Relaxed point defects in La2Ti2SiO9 (P21/c)

Each is one defect in a periodic cell, named by the atoms that it adds and removes. Nearby atoms may have rearranged, and its site needn't be the most stable one. Unless it was free, the lattice is the bulk crystal's, which may come from another functional.

O in place of one Si atom (La16O73Si7Ti16, charge -3, atomic moments summing to 0.9 μB), loosely relaxed in r2SCAN:
112
Lattice="0.9478 0 -9.8831 0 -11.5822 0 -12.8006 0 -0.0777" pbc="T T T"
O -10.063 -1.769 -9.891
O -0.856 -9.833 -9.842
O -8.624 -8.233 -9.824
La -6.494 -4.131 -9.796
La 0.051 -7.367 -9.593
O -7.375 -1.791 -9.628
Si -2.266 -10.597 -9.527
O -8.76 -4.761 -9.507
O -0.024 -2.427 -9.255
O -6.334 -9.131 -9.131
Ti -3.737 -1.947 -9.063
O -0.057 -5.099 -9.027
Ti -10.014 -9.666 -8.937
O -6.437 -6.417 -8.942
O -11.177 -10.909 -8.371
Ti -1.148 -3.815 -8.425
O -4.742 -0.653 -8.363
Ti -7.452 -7.738 -8.273
O -4.822 -3.346 -8.223
O -11.13 -8.279 -8.095
O -2.408 -10.539 -7.901
Si -8.914 -4.812 -7.885
O -8.785 -0.387 -7.769
O -3.777 -7.6 -7.66
O -10.324 -4.056 -7.576
La -11.16 -1.604 -7.559
La -4.713 -10.007 -7.546
O -2.502 -5.183 -7.521
O -2.554 -2.44 -7.51
O -8.853 -9.154 -7.361
O -1.085 -7.559 -7.382
O -8.886 -6.413 -7.412
O -7.632 -3.993 -7.291
La -0.217 -9.967 -7.133
Si -2.49 -6.789 -7.061
La -6.749 -1.564 -7.084
O -0.294 -3.322 -6.8
O -6.552 -8.186 -6.674
Ti -3.906 -3.875 -6.616
O -9.042 -0.942 -6.574
Ti -10.223 -7.731 -6.474
O -0.351 -0.648 -6.516
O -6.595 -10.894 -6.356
O -11.412 -6.506 -5.985
O -4.941 -5.203 -6.019
Ti -1.42 -1.961 -5.924
O -4.95 -2.48 -5.772
Ti -7.74 -9.646 -5.738
O -11.344 -9.108 -5.61
O -2.623 -6.853 -5.433
La -11.424 -4.254 -5.284
O -4.001 -9.786 -5.173
O -10.91 -2.082 -5.209
La -4.922 -7.378 -5.065
O -2.784 -3.425 -5.036
O -2.761 -0.638 -5.024
O -1.311 -9.855 -4.878
O -9.065 -8.02 -4.896
La -6.958 -4.294 -4.914
O -9.009 -10.614 -4.783
O -7.462 -2.136 -4.766
Si -2.728 -10.614 -4.564
La -0.438 -7.433 -4.632
O -9.237 -4.892 -4.489
O -0.63 -2.481 -4.292
O -6.756 -9.048 -4.177
Ti -4.155 -1.992 -4.119
Ti -10.383 -9.626 -4.022
O -0.565 -5.183 -4.024
O -6.791 -6.426 -3.823
O -5.159 -0.647 -3.506
O -11.54 -10.865 -3.399
Ti -1.654 -3.888 -3.445
Ti -7.909 -7.71 -3.311
O -5.256 -3.374 -3.283
O -11.597 -8.18 -3.11
La -11.531 -1.579 -3.094
O -2.866 -10.548 -2.938
Si -9.366 -4.828 -2.869
O -4.25 -7.619 -2.687
La -5.18 -10.04 -2.589
O -10.776 -4.057 -2.58
O -3.017 -2.444 -2.552
La -7.255 -1.592 -2.628
O -3.018 -5.19 -2.549
O -9.308 -9.092 -2.416
O -1.558 -7.551 -2.395
O -9.315 -6.413 -2.347
O -8.087 -3.997 -2.285
La -0.651 -10.003 -2.162
Si -2.974 -6.793 -2.087
O -9.484 -1.125 -2.013
O -0.768 -3.362 -1.841
O -7.014 -8.275 -1.695
O -0.74 -0.694 -1.666
Ti -4.427 -3.819 -1.636
O -7.163 -10.951 -1.549
Ti -10.708 -7.698 -1.516
O -5.458 -5.13 -0.984
Ti -1.831 -1.932 -1.011
Ti -8.192 -9.655 -0.88
O -11.794 -6.415 -0.89
O -5.555 -2.437 -0.819
O -11.857 -9.089 -0.658
O -3.116 -6.835 -0.461
La -11.879 -4.087 -0.357
Si -9.612 -1.019 -0.385
O -4.51 -9.792 -0.24
O -9.624 -10.927 -0.104
La -5.426 -7.34 -0.13
O -3.262 -3.351 -0.087
O -3.236 -0.62 -0.102

La in place of one O atom (La17O71Si8Ti16, charge +1), relaxed in r2SCAN:
112
Lattice="0.9478 0 -9.8831 0 -11.5822 0 -12.8006 0 -0.0777" pbc="T T T"
O -8.608 -8.224 -9.884
O -8.605 -10.949 -9.839
O -0.836 -9.835 -9.835
La -6.496 -4.236 -9.849
O -7.347 -1.811 -9.733
Si -2.259 -10.583 -9.565
La 0.071 -7.406 -9.522
O -8.752 -4.792 -9.463
O -6.326 -9.11 -9.196
O -0.011 -2.453 -9.239
Ti -3.699 -1.906 -9.159
Ti -10.002 -9.679 -8.971
O -0.079 -5.132 -9.045
O -6.457 -6.431 -8.899
O -4.781 -0.618 -8.544
O -11.108 -10.935 -8.39
Ti -1.158 -3.867 -8.405
Ti -7.522 -7.751 -8.346
O -4.912 -3.26 -8.314
O -11.127 -8.286 -8.075
O -2.423 -10.571 -7.938
Si -8.899 -4.832 -7.837
La -11.163 -1.603 -7.755
La -4.694 -10.076 -7.62
O -3.809 -7.642 -7.638
O -2.563 -2.379 -7.603
O -10.314 -4.07 -7.535
O -8.883 -9.198 -7.401
O -8.882 -6.45 -7.389
O -2.531 -5.143 -7.442
La -6.711 -1.594 -7.381
O -1.097 -7.554 -7.281
La -0.242 -9.981 -7.152
O -7.617 -4.013 -7.239
O -8.974 -1.029 -7.001
Si -2.538 -6.815 -6.946
O -6.643 -8.344 -6.761
O -0.29 -3.333 -6.819
Ti -3.916 -3.661 -6.749
O -0.281 -0.627 -6.603
O -6.651 -10.989 -6.464
Ti -10.223 -7.759 -6.482
O -4.959 -5.162 -6.031
Ti -1.389 -1.896 -5.984
Ti -7.748 -9.728 -5.852
O -11.319 -6.476 -5.863
O -5.04 -2.408 -5.763
O -11.37 -9.121 -5.612
Si -9.102 -1.016 -5.374
La -5.125 -7.553 -5.323
La -11.408 -4.193 -5.327
O -4.04 -9.801 -5.218
O -2.722 -3.231 -5.108
O -10.497 -1.782 -5.054
O -2.745 -0.597 -5.033
O -9.095 -10.982 -4.912
O -1.336 -9.778 -4.915
O -9.078 -8.249 -4.932
La -6.933 -4.236 -4.916
O -7.804 -1.814 -4.78
La -0.362 -7.429 -4.658
Si -2.732 -10.563 -4.599
O -9.21 -4.789 -4.562
La -3.273 -5.341 -4.374
O -0.292 -2.363 -4.432
O -6.803 -9.149 -4.267
O -0.763 -5.114 -4.227
Ti -4.111 -1.914 -4.139
Ti -10.459 -9.652 -4.014
O -6.869 -6.467 -4.047
Ti -1.427 -3.497 -3.462
O -5.199 -0.691 -3.454
O -11.57 -10.904 -3.423
Ti -7.929 -7.754 -3.38
O -5.015 -3.561 -3.378
O -11.577 -8.248 -3.159
O -2.882 -10.513 -2.974
O -4.125 -7.465 -2.877
Si -9.351 -4.823 -2.936
La -11.571 -1.57 -2.794
La -5.157 -10.004 -2.642
O -10.765 -4.071 -2.616
O -2.895 -2.394 -2.591
O -9.302 -9.162 -2.461
O -9.308 -6.434 -2.463
O -8.054 -4.001 -2.351
La -7.197 -1.576 -2.408
O -1.491 -7.55 -2.326
La -0.686 -9.968 -2.175
O -2.911 -5.24 -2.086
O -9.428 -0.982 -2.038
Si -2.926 -6.905 -1.911
O -7.001 -8.279 -1.787
O -0.583 -3.201 -1.802
Ti -4.355 -3.884 -1.562
O -0.713 -0.606 -1.55
O -7.11 -10.953 -1.54
Ti -10.699 -7.716 -1.545
Ti -8.157 -9.65 -0.917
O -11.785 -6.451 -0.938
O -5.439 -5.171 -0.949
O -5.518 -2.467 -0.899
Ti -1.801 -1.884 -0.945
O -11.831 -9.1 -0.68
Si -9.582 -0.975 -0.409
O -4.511 -9.801 -0.287
O -3.156 -7.152 -0.339
La -11.866 -4.185 -0.341
O -3.229 -0.609 -0.152
La -5.47 -7.386 -0.081
O -3.238 -3.315 -0.086
O -10.985 -1.745 -0.107

La in place of one O atom (La17O71Si8Ti16, charge +3), loosely relaxed in r2SCAN:
112
Lattice="0.9478 0 -9.8831 0 -11.5822 0 -12.8006 0 -0.0777" pbc="T T T"
O -0.845 -9.88 -9.867
O -8.636 -10.925 -9.811
O -8.622 -8.204 -9.81
La -0.011 -7.516 -9.843
La -6.469 -4.221 -9.798
O -7.375 -1.8 -9.672
Si -2.256 -10.645 -9.537
O -8.784 -4.769 -9.415
O -0.011 -2.498 -9.346
O -0.043 -5.175 -9.171
O -6.324 -9.123 -9.129
Ti -3.727 -1.946 -9.123
Ti -10.031 -9.562 -8.932
O -6.405 -6.429 -8.906
Ti -1.22 -3.702 -8.514
O -4.757 -0.667 -8.466
O -11.122 -10.84 -8.302
Ti -7.425 -7.746 -8.285
O -4.794 -3.358 -8.24
O -11.184 -8.072 -8.07
O -2.373 -10.596 -7.909
Si -8.895 -4.864 -7.794
La -11.163 -1.547 -7.826
O -3.811 -7.622 -7.664
La -4.671 -10.052 -7.568
O -2.48 -2.453 -7.584
O -2.453 -5.192 -7.486
O -8.875 -9.165 -7.36
O -1.095 -7.496 -7.432
O -10.393 -4.247 -7.432
O -8.829 -6.453 -7.315
La -6.726 -1.593 -7.324
O -7.666 -3.981 -7.19
La -0.24 -9.954 -7.1
Si -2.56 -6.803 -7.06
La 0.389 -5.681 -7.046
O -9.026 -1.027 -6.971
O -0.177 -3.347 -6.832
O -6.565 -8.294 -6.66
Ti -3.922 -3.871 -6.623
O -0.266 -0.665 -6.567
O -6.634 -10.978 -6.417
Ti -10.051 -7.875 -6.435
O -4.937 -5.189 -5.993
Ti -1.364 -1.924 -5.952
Ti -7.633 -9.67 -5.766
O -5.044 -2.504 -5.777
O -11.403 -8.919 -5.556
O -2.61 -6.89 -5.436
Si -9.109 -0.929 -5.343
O -4.012 -9.806 -5.207
La -4.929 -7.415 -5.078
O -2.726 -3.37 -5.098
O -2.733 -0.651 -5.094
La -11.199 -3.885 -5.018
O -10.529 -1.658 -4.964
O -9.091 -10.904 -4.901
O -1.32 -9.841 -4.879
La -6.897 -4.253 -4.872
O -9.055 -8.204 -4.838
O -7.844 -1.79 -4.767
Si -2.737 -10.626 -4.611
O -9.18 -4.842 -4.48
La -0.52 -7.48 -4.444
O -0.437 -5.111 -4.347
O -0.466 -2.44 -4.344
O -6.767 -9.142 -4.175
Ti -4.167 -1.947 -4.171
Ti -10.46 -9.592 -3.955
O -6.853 -6.449 -3.948
Ti -1.596 -3.872 -3.572
O -5.204 -0.653 -3.541
O -11.575 -10.891 -3.433
Ti -7.877 -7.747 -3.286
O -5.294 -3.326 -3.315
O -11.591 -8.249 -3.093
O -2.871 -10.616 -2.982
Si -9.284 -4.853 -2.845
O -4.288 -7.613 -2.727
O -2.979 -5.18 -2.665
La -11.615 -1.509 -2.719
La -5.14 -10.051 -2.577
O -10.697 -4.043 -2.582
O -2.985 -2.458 -2.649
O -9.32 -9.163 -2.404
O -1.617 -7.564 -2.41
O -9.281 -6.441 -2.363
La -7.182 -1.58 -2.413
O -8.024 -4.004 -2.273
La -0.719 -10.073 -2.195
Si -3.038 -6.756 -2.141
O -9.446 -0.984 -2.016
O -0.725 -3.36 -1.946
O -7.017 -8.297 -1.705
Ti -4.437 -3.872 -1.718
O -0.769 -0.692 -1.589
O -7.117 -10.971 -1.461
Ti -10.665 -7.727 -1.498
O -5.457 -5.17 -1.071
Ti -1.905 -1.986 -1.095
O -11.815 -6.452 -1.005
Ti -8.169 -9.681 -0.843
O -5.549 -2.49 -0.836
O -11.851 -9.103 -0.675
O -3.14 -6.785 -0.517
La -11.852 -4.198 -0.444
Si -9.582 -0.952 -0.385
O -4.487 -9.808 -0.23
La -5.406 -7.382 -0.15
O -3.257 -3.373 -0.187
O -11.015 -1.714 -0.116
O -3.241 -0.669 -0.14

La in place of one O atom (La17O71Si8Ti16, charge +5), loosely relaxed in r2SCAN:
112
Lattice="0.9478 0 -9.8831 0 -11.5822 0 -12.8006 0 -0.0777" pbc="T T T"
O -8.647 -10.978 -9.819
O -0.828 -9.878 -9.85
O -8.616 -8.252 -9.803
La -0.045 -7.533 -9.8
La -6.49 -4.235 -9.812
O -7.369 -1.84 -9.676
Si -2.239 -10.65 -9.527
O -8.822 -4.803 -9.383
O -0.035 -2.508 -9.352
Ti -9.953 -9.732 -9.066
O -6.293 -9.143 -9.141
Ti -3.752 -1.942 -9.138
O -0.059 -5.161 -8.998
O -6.403 -6.445 -8.903
Ti -1.268 -3.673 -8.541
O -4.77 -0.661 -8.482
O -11.122 -10.835 -8.299
Ti -7.354 -7.808 -8.319
O -4.801 -3.358 -8.251
O -11.149 -7.986 -8.029
O -2.349 -10.609 -7.897
Si -8.917 -4.868 -7.766
La -11.172 -1.558 -7.838
O -3.785 -7.612 -7.67
O -2.478 -2.447 -7.6
La -4.634 -10.059 -7.548
O -2.421 -5.174 -7.482
O -8.868 -9.267 -7.371
O -1.064 -7.479 -7.402
O -10.403 -4.25 -7.367
O -8.921 -6.467 -7.252
La -6.725 -1.599 -7.327
O -7.674 -4.011 -7.175
La -0.237 -9.955 -7.072
Si -2.544 -6.783 -7.064
La 0.442 -5.703 -6.973
O -9.032 -1.01 -6.992
O -0.201 -3.399 -6.841
O -6.576 -8.314 -6.66
Ti -9.923 -7.997 -6.616
Ti -3.941 -3.871 -6.622
O -0.259 -0.683 -6.577
O -6.587 -11.005 -6.383
O -4.952 -5.186 -5.995
Ti -1.381 -1.92 -5.955
O -5.049 -2.503 -5.785
Ti -7.585 -9.714 -5.709
O -11.412 -8.684 -5.563
O -2.615 -6.863 -5.437
Si -9.111 -0.891 -5.365
O -4 -9.794 -5.194
La -4.926 -7.406 -5.075
O -2.724 -3.368 -5.102
O -2.729 -0.649 -5.115
La -11.195 -3.745 -4.972
O -10.556 -1.565 -4.98
O -9.081 -10.871 -4.917
O -1.315 -9.834 -4.874
O -9.02 -8.227 -4.888
La -6.928 -4.258 -4.873
O -7.878 -1.794 -4.784
Si -2.731 -10.63 -4.613
O -9.266 -4.897 -4.489
La -0.624 -7.474 -4.379
O -0.383 -5.104 -4.385
O -0.47 -2.419 -4.347
Ti -4.17 -1.943 -4.183
O -6.735 -9.144 -4.15
Ti -10.474 -9.5 -3.963
O -6.872 -6.449 -3.962
Ti -1.591 -3.871 -3.585
O -5.204 -0.651 -3.554
O -11.575 -10.829 -3.488
Ti -7.885 -7.75 -3.323
O -5.304 -3.326 -3.332
O -11.606 -8.207 -3.061
O -2.854 -10.642 -2.984
Si -9.314 -4.868 -2.847
O -4.291 -7.596 -2.701
O -2.953 -5.179 -2.683
O -2.984 -2.46 -2.662
La -11.622 -1.441 -2.705
La -5.101 -10.056 -2.563
O -10.708 -4.03 -2.563
O -9.331 -9.157 -2.42
O -1.636 -7.583 -2.352
La -7.182 -1.584 -2.44
O -9.305 -6.451 -2.342
O -8.038 -4.021 -2.309
La -0.732 -10.069 -2.193
Si -3.046 -6.735 -2.117
O -0.728 -3.36 -1.958
O -9.445 -1 -2.022
O -7.027 -8.29 -1.709
Ti -4.457 -3.87 -1.742
O -0.765 -0.682 -1.574
O -7.111 -10.972 -1.486
Ti -10.661 -7.697 -1.477
O -5.469 -5.169 -1.092
Ti -1.917 -1.97 -1.115
Ti -8.129 -9.655 -0.904
O -11.845 -6.471 -0.95
O -5.553 -2.491 -0.856
O -11.85 -9.139 -0.655
O -3.129 -6.728 -0.492
La -11.873 -4.192 -0.443
Si -9.575 -1.017 -0.397
O -4.465 -9.804 -0.216
O -3.261 -3.387 -0.195
La -5.38 -7.376 -0.146
O -11.018 -1.75 -0.122
O -3.235 -0.671 -0.147

La in place of one O atom (La17O71Si8Ti16, charge +2, atomic moments summing to 0.9 μB), loosely relaxed in r2SCAN:
112
Lattice="0.9478 0 -9.8831 0 -11.5822 0 -12.8006 0 -0.0777" pbc="T T T"
O -8.602 -8.224 -9.88
La -6.52 -4.24 -9.871
O -8.599 -10.95 -9.833
O -0.831 -9.828 -9.833
O -7.348 -1.819 -9.74
Si -2.254 -10.567 -9.559
La 0.083 -7.405 -9.518
O -8.749 -4.798 -9.452
O -6.319 -9.105 -9.194
O -0.025 -2.453 -9.235
Ti -3.68 -1.862 -9.195
Ti -9.996 -9.679 -8.968
O -0.081 -5.127 -9.031
O -6.451 -6.425 -8.887
O -4.787 -0.626 -8.558
O -11.106 -10.932 -8.385
Ti -1.167 -3.87 -8.404
Ti -7.517 -7.75 -8.345
O -4.892 -3.269 -8.33
O -11.121 -8.285 -8.069
O -2.419 -10.57 -7.934
Si -8.892 -4.835 -7.823
La -11.154 -1.601 -7.77
La -4.695 -10.081 -7.623
O -3.82 -7.647 -7.634
O -2.597 -2.375 -7.572
O -10.306 -4.069 -7.524
O -8.876 -9.196 -7.396
O -8.874 -6.452 -7.379
O -2.549 -5.145 -7.449
La -6.734 -1.586 -7.385
O -1.1 -7.555 -7.283
La -0.232 -9.971 -7.153
O -7.604 -4.018 -7.23
Si -2.543 -6.823 -6.956
O -8.982 -1.025 -6.999
O -6.635 -8.346 -6.755
Ti -3.971 -3.675 -6.807
O -0.299 -3.311 -6.815
O -0.289 -0.634 -6.614
O -6.651 -10.991 -6.463
Ti -10.216 -7.756 -6.478
O -4.907 -5.12 -6.013
Ti -1.386 -1.884 -6.004
O -11.316 -6.473 -5.859
Ti -7.751 -9.733 -5.849
O -5.057 -2.42 -5.786
O -11.368 -9.116 -5.608
Si -9.116 -1.017 -5.372
La -5.132 -7.588 -5.31
La -11.412 -4.193 -5.328
O -4.038 -9.802 -5.212
O -2.746 -3.246 -5.128
O -10.516 -1.782 -5.059
O -2.745 -0.606 -5.054
O -9.097 -10.985 -4.907
O -1.333 -9.784 -4.92
O -9.073 -8.253 -4.928
La -6.952 -4.228 -4.897
O -7.821 -1.822 -4.78
La -0.347 -7.439 -4.661
Si -2.727 -10.571 -4.604
O -9.218 -4.793 -4.566
La -3.252 -5.368 -4.369
O -0.357 -2.334 -4.418
O -6.796 -9.153 -4.265
O -0.782 -5.11 -4.225
Ti -4.108 -1.932 -4.161
O -6.86 -6.473 -4.06
Ti -10.456 -9.652 -4.008
O -5.195 -0.709 -3.475
O -11.574 -10.902 -3.423
Ti -7.927 -7.755 -3.377
O -5.001 -3.578 -3.379
Ti -1.424 -3.508 -3.419
O -11.574 -8.249 -3.155
O -2.876 -10.533 -2.979
O -4.117 -7.452 -2.879
Si -9.361 -4.827 -2.939
La -11.567 -1.566 -2.795
La -5.152 -10.022 -2.637
O -10.773 -4.074 -2.62
O -2.888 -2.402 -2.587
O -9.297 -9.162 -2.458
O -9.303 -6.436 -2.463
O -8.058 -4.003 -2.363
La -7.208 -1.566 -2.418
O -1.491 -7.539 -2.336
La -0.682 -9.961 -2.175
O -2.9 -5.227 -2.094
O -9.431 -0.974 -2.041
Si -2.92 -6.9 -1.904
O -6.995 -8.282 -1.789
O -0.56 -3.188 -1.791
Ti -4.359 -3.883 -1.562
O -7.103 -10.957 -1.536
Ti -10.695 -7.718 -1.54
O -0.71 -0.599 -1.529
O -5.439 -5.162 -0.953
Ti -8.152 -9.651 -0.915
O -11.782 -6.451 -0.933
O -5.507 -2.451 -0.905
Ti -1.791 -1.876 -0.942
O -11.826 -9.099 -0.677
Si -9.581 -0.974 -0.411
O -4.507 -9.797 -0.286
O -3.152 -7.141 -0.335
La -11.851 -4.189 -0.335
La -5.474 -7.389 -0.083
O -3.246 -3.313 -0.076
O -10.985 -1.746 -0.111
O -3.232 -0.604 -0.143

La in place of one O atom (La17O71Si8Ti16, charge +4, atomic moments summing to 0.6 μB), loosely relaxed in r2SCAN:
112
Lattice="0.9478 0 -9.8831 0 -11.5822 0 -12.8006 0 -0.0777" pbc="T T T"
O -0.836 -9.883 -9.856
O -8.654 -10.956 -9.803
O -8.609 -8.227 -9.816
La -0.03 -7.528 -9.812
La -6.477 -4.222 -9.8
O -7.372 -1.815 -9.67
Si -2.251 -10.646 -9.535
O -8.802 -4.768 -9.407
O -0.032 -2.489 -9.352
O -6.307 -9.128 -9.137
O -0.07 -5.148 -9.057
Ti -3.746 -1.94 -9.134
Ti -9.943 -9.678 -9.003
O -6.401 -6.429 -8.914
Ti -1.249 -3.675 -8.552
O -4.768 -0.661 -8.478
O -11.108 -10.831 -8.29
Ti -7.406 -7.749 -8.284
O -4.793 -3.354 -8.247
O -11.213 -7.981 -8.012
O -2.367 -10.604 -7.905
Si -8.892 -4.88 -7.786
La -11.172 -1.549 -7.829
O -3.812 -7.607 -7.661
La -4.661 -10.047 -7.56
O -2.474 -2.449 -7.599
O -2.436 -5.178 -7.487
O -8.868 -9.183 -7.384
O -1.1 -7.501 -7.434
O -10.392 -4.286 -7.392
O -8.805 -6.476 -7.324
La -6.727 -1.593 -7.323
O -7.67 -3.988 -7.186
La -0.24 -9.959 -7.09
Si -2.558 -6.789 -7.066
La 0.41 -5.731 -7.006
O -9.033 -1.021 -6.984
O -0.194 -3.382 -6.852
O -6.559 -8.299 -6.662
Ti -3.925 -3.872 -6.624
O -0.259 -0.68 -6.573
Ti -10.041 -7.915 -6.503
O -6.626 -10.984 -6.41
O -4.939 -5.185 -5.995
Ti -1.364 -1.933 -5.957
Ti -7.625 -9.676 -5.758
O -5.04 -2.499 -5.786
O -11.436 -8.841 -5.535
O -2.602 -6.873 -5.438
Si -9.11 -0.91 -5.357
O -4.006 -9.805 -5.197
La -4.922 -7.41 -5.076
O -2.719 -3.371 -5.102
O -2.726 -0.655 -5.102
La -11.184 -3.817 -5
O -10.539 -1.621 -4.973
O -9.093 -10.889 -4.912
O -1.318 -9.84 -4.876
O -9.049 -8.22 -4.853
La -6.909 -4.254 -4.88
O -7.859 -1.788 -4.778
Si -2.732 -10.631 -4.608
O -9.211 -4.857 -4.471
La -0.581 -7.492 -4.389
O -0.397 -5.115 -4.365
O -0.458 -2.438 -4.351
O -6.758 -9.142 -4.174
Ti -4.163 -1.938 -4.187
Ti -10.465 -9.564 -3.95
O -6.867 -6.449 -3.963
Ti -1.583 -3.879 -3.582
O -5.202 -0.651 -3.554
O -11.574 -10.875 -3.443
Ti -7.886 -7.753 -3.319
O -5.299 -3.324 -3.33
O -11.607 -8.246 -3.062
O -2.857 -10.631 -2.979
Si -9.294 -4.859 -2.832
O -4.289 -7.602 -2.714
O -2.963 -5.177 -2.674
O -2.983 -2.458 -2.662
La -11.621 -1.486 -2.711
La -5.12 -10.049 -2.579
O -10.704 -4.04 -2.571
O -9.326 -9.16 -2.408
O -1.628 -7.575 -2.375
O -9.296 -6.447 -2.35
La -7.182 -1.575 -2.428
O -8.03 -4.006 -2.278
La -0.718 -10.073 -2.183
Si -3.044 -6.744 -2.126
O -0.729 -3.363 -1.951
O -9.448 -0.991 -2.015
O -7.015 -8.295 -1.715
Ti -4.451 -3.872 -1.744
O -0.763 -0.689 -1.585
O -7.107 -10.971 -1.473
Ti -10.662 -7.714 -1.481
O -5.463 -5.167 -1.091
Ti -1.915 -1.969 -1.117
O -11.836 -6.462 -0.973
Ti -8.124 -9.65 -0.871
O -5.549 -2.487 -0.851
O -11.843 -9.119 -0.636
O -3.136 -6.753 -0.502
La -11.865 -4.2 -0.432
Si -9.582 -0.991 -0.388
O -4.476 -9.804 -0.23
O -3.258 -3.382 -0.196
La -5.397 -7.379 -0.146
O -11.018 -1.739 -0.114
O -3.238 -0.67 -0.149

La in place of one Ti atom (La17O72Si8Ti15, charge -1), loosely relaxed in r2SCAN:
112
Lattice="0.9478 0 -9.8831 0 -11.5822 0 -12.8006 0 -0.0777" pbc="T T T"
O -8.652 -10.933 -9.861
O -8.618 -8.188 -9.927
O -0.818 -9.84 -9.836
La -6.467 -4.243 -9.846
O -7.365 -1.774 -9.751
La 0.024 -7.368 -9.604
Si -2.211 -10.636 -9.547
O -8.751 -4.747 -9.467
O -0.001 -2.451 -9.287
O -6.343 -9.13 -9.152
Ti -3.658 -1.985 -9.117
Ti -10.03 -9.583 -9.009
O -6.397 -6.399 -8.98
O -0.03 -5.107 -9.005
O -4.69 -0.652 -8.647
O -11.075 -10.909 -8.361
Ti -1.135 -3.831 -8.425
Ti -7.413 -7.719 -8.271
O -4.801 -3.347 -8.238
O -11.202 -8.26 -8.076
O -2.332 -10.638 -7.922
Si -8.895 -4.797 -7.84
O -3.746 -7.552 -7.699
La -11.133 -1.579 -7.748
La -4.583 -10.019 -7.632
O -8.903 -9.01 -7.546
O -2.488 -5.136 -7.515
O -10.3 -4.014 -7.539
O -2.522 -2.415 -7.53
O -1.07 -7.524 -7.365
O -8.881 -6.394 -7.373
La -6.616 -1.639 -7.424
O -7.608 -3.993 -7.235
La -0.189 -9.965 -7.141
Si -2.479 -6.751 -7.067
O -6.445 -8.172 -6.781
O -0.245 -3.3 -6.823
O -8.902 -0.827 -6.817
O -6.092 -11.278 -6.562
Ti -3.919 -3.856 -6.607
Ti -10.221 -7.736 -6.48
O -0.256 -0.658 -6.529
O -4.965 -5.154 -5.992
Ti -1.387 -1.923 -5.964
O -11.363 -6.484 -5.901
La -7.751 -10.037 -5.835
O -5.052 -2.489 -5.754
O -11.326 -9.164 -5.616
O -2.634 -6.801 -5.442
La -11.43 -4.233 -5.311
O -3.99 -9.742 -5.204
Si -9.198 -1.113 -5.231
La -4.93 -7.372 -5.095
O -2.772 -3.359 -5.059
O -10.595 -1.925 -5.129
O -2.761 -0.624 -5.072
O -1.315 -9.835 -4.915
O -9.135 -8.18 -4.858
La -6.947 -4.218 -4.874
La -0.476 -7.416 -4.673
O -7.89 -1.889 -4.662
Si -2.733 -10.592 -4.615
O -9.358 -11.212 -4.526
O -9.241 -4.759 -4.525
O -0.509 -2.472 -4.355
O -6.654 -8.972 -4.071
O -0.551 -5.14 -4.08
Ti -4.183 -1.932 -4.147
O -6.887 -6.37 -3.975
Ti -10.541 -9.649 -3.934
Ti -1.638 -3.849 -3.497
O -5.231 -0.631 -3.505
O -11.709 -10.896 -3.356
Ti -7.891 -7.728 -3.375
O -5.296 -3.326 -3.296
O -11.638 -8.244 -3.143
O -2.876 -10.575 -2.986
Si -9.382 -4.788 -2.899
La -11.671 -1.59 -2.848
O -4.258 -7.581 -2.697
La -5.13 -9.994 -2.575
O -2.997 -5.152 -2.595
O -10.79 -4.015 -2.592
O -3.017 -2.425 -2.595
O -9.338 -9.137 -2.451
O -1.566 -7.522 -2.44
O -9.373 -6.386 -2.425
O -8.09 -3.985 -2.296
La -7.188 -1.559 -2.348
La -0.737 -9.949 -2.178
Si -2.972 -6.758 -2.122
O -9.506 -1.046 -2.048
O -0.726 -3.318 -1.891
O -7.078 -8.19 -1.674
Ti -4.403 -3.853 -1.691
O -7.145 -10.907 -1.552
O -0.759 -0.664 -1.601
Ti -10.692 -7.671 -1.549
O -5.441 -5.167 -1.064
Ti -1.852 -1.946 -1.024
Ti -8.179 -9.582 -0.893
O -11.815 -6.412 -0.941
O -5.535 -2.512 -0.836
O -11.885 -9.046 -0.689
O -3.098 -6.785 -0.494
La -11.87 -4.157 -0.357
Si -9.619 -0.959 -0.428
O -4.441 -9.794 -0.238
O -3.193 -0.649 -0.158
La -5.388 -7.35 -0.146
O -3.225 -3.378 -0.131
O -11.011 -1.733 -0.067
